Relaxed structures: I41/amd Zr9S2(101) on Fm-3m Cu(110)

1 cell of Zr9S2(101) on 12 of Cu(110), with [010] along [1-10]; the film is strained by +3.2% and −0.6% in the plane and −1.0% along its normal. The learned potential PET-MAD placed the film on the substrate, for up to three pairs of terminations. DFT then relaxed up to 6 Å on each side of the interface, with the rest of the substrate held and the rest of the film rigid, and the same atoms of each slab alone.

The strained slab of I41/amd Zr9S2(101) alone (16 S and 72 Zr atoms), relaxed in r2SCAN+rVV10:
88
Lattice="-10.0957 0 0 -5.0479 -10.7081 0 0 0 30.24" pbc="T T F"
Zr -7.637 -4.605 7.034
S -9.694 -3.084 6.966
S -5.577 -3.087 6.963
Zr -7.634 -1.515 7.103
Zr -14.3 -9.457 7.424
Zr -11.071 -9.459 7.424
Zr -10.826 -5.244 7.855
Zr -4.432 -5.242 7.852
Zr -4.496 -1.12 8.42
Zr -0.676 -1.121 8.425
Zr -7.647 -9.361 8.543
S -10.052 -7.493 8.761
S -5.221 -7.485 8.759
Zr -12.686 -7.602 9.431
Zr -7.635 -6.288 9.4
Zr -9.081 -3.404 9.614
Zr -6.18 -3.408 9.614
Zr -7.637 -0.14 9.639
Zr -2.589 -4.106 9.935
Zr -10.092 -9.271 10.58
Zr -5.182 -9.268 10.575
S -9.943 -1.125 10.897
S -5.33 -1.125 10.893
Zr -10.449 -6.048 10.961
Zr -4.823 -6.048 10.966
Zr -2.589 -0.633 11.158
Zr -7.637 -8.331 12.089
Zr -7.637 -4.727 12.144
Zr -10.822 -3.156 12.199
Zr -4.458 -3.155 12.202
Zr -12.692 -8.667 12.28
Zr -7.637 -1.631 12.252
Zr -12.684 -5.658 13.08
Zr -4.926 -0.24 13.435
Zr -0.253 -0.235 13.435
S -9.932 -5.179 13.48
S -5.345 -5.178 13.482
Zr -10.164 -7.712 13.718
Zr -5.113 -7.707 13.728
Zr -2.595 -2.105 14.374
Zr -7.639 -6.124 14.796
Zr -9.073 -2.914 14.8
Zr -6.205 -2.916 14.801
Zr -7.64 -9.396 14.988
Zr -7.641 -0.099 15.245
S -10.384 -9.414 15.622
S -4.896 -9.411 15.627
Zr -12.681 -7.783 15.645
Zr -10.998 -5.094 15.891
Zr -4.275 -5.093 15.894
Zr -4.452 -0.947 16.506
Zr -0.731 -0.95 16.503
Zr -9.335 -7.495 17.117
Zr -5.95 -7.495 17.121
Zr -7.643 -4.808 17.369
S -9.94 -3.183 17.392
S -5.338 -3.184 17.392
Zr -7.638 -1.787 17.771
Zr -2.592 -3.197 18.038
Zr -14.122 -9.681 18.213
Zr -11.247 -9.683 18.216
Zr -12.687 -6.467 18.222
Zr -7.638 -10.534 18.702
Zr -10.172 -4.894 19.285
Zr -5.106 -4.897 19.284
S -10.395 -7.436 19.52
S -4.884 -7.438 19.52
Zr -10.399 -1.677 19.601
Zr -4.88 -1.678 19.601
Zr -7.64 -6.933 19.974
Zr -7.64 -3.79 20.535
Zr -7.638 -0.363 20.736
Zr -9.551 -9.472 20.879
Zr -5.73 -9.474 20.874
Zr -12.684 -8.076 20.863
Zr -2.588 -4.224 20.949
Zr -2.588 -1.194 21.707
Zr -10.134 -6.598 22.042
Zr -5.146 -6.603 22.041
Zr -10.101 -3.421 22.19
Zr -5.178 -3.419 22.192
S -9.955 -0.877 22.16
S -5.325 -0.878 22.158
Zr -7.638 -8.183 22.836
Zr -7.638 -5.269 23.015
Zr -14.064 -9.432 23.256
Zr -11.308 -9.435 23.259
Zr -7.636 -1.667 23.279
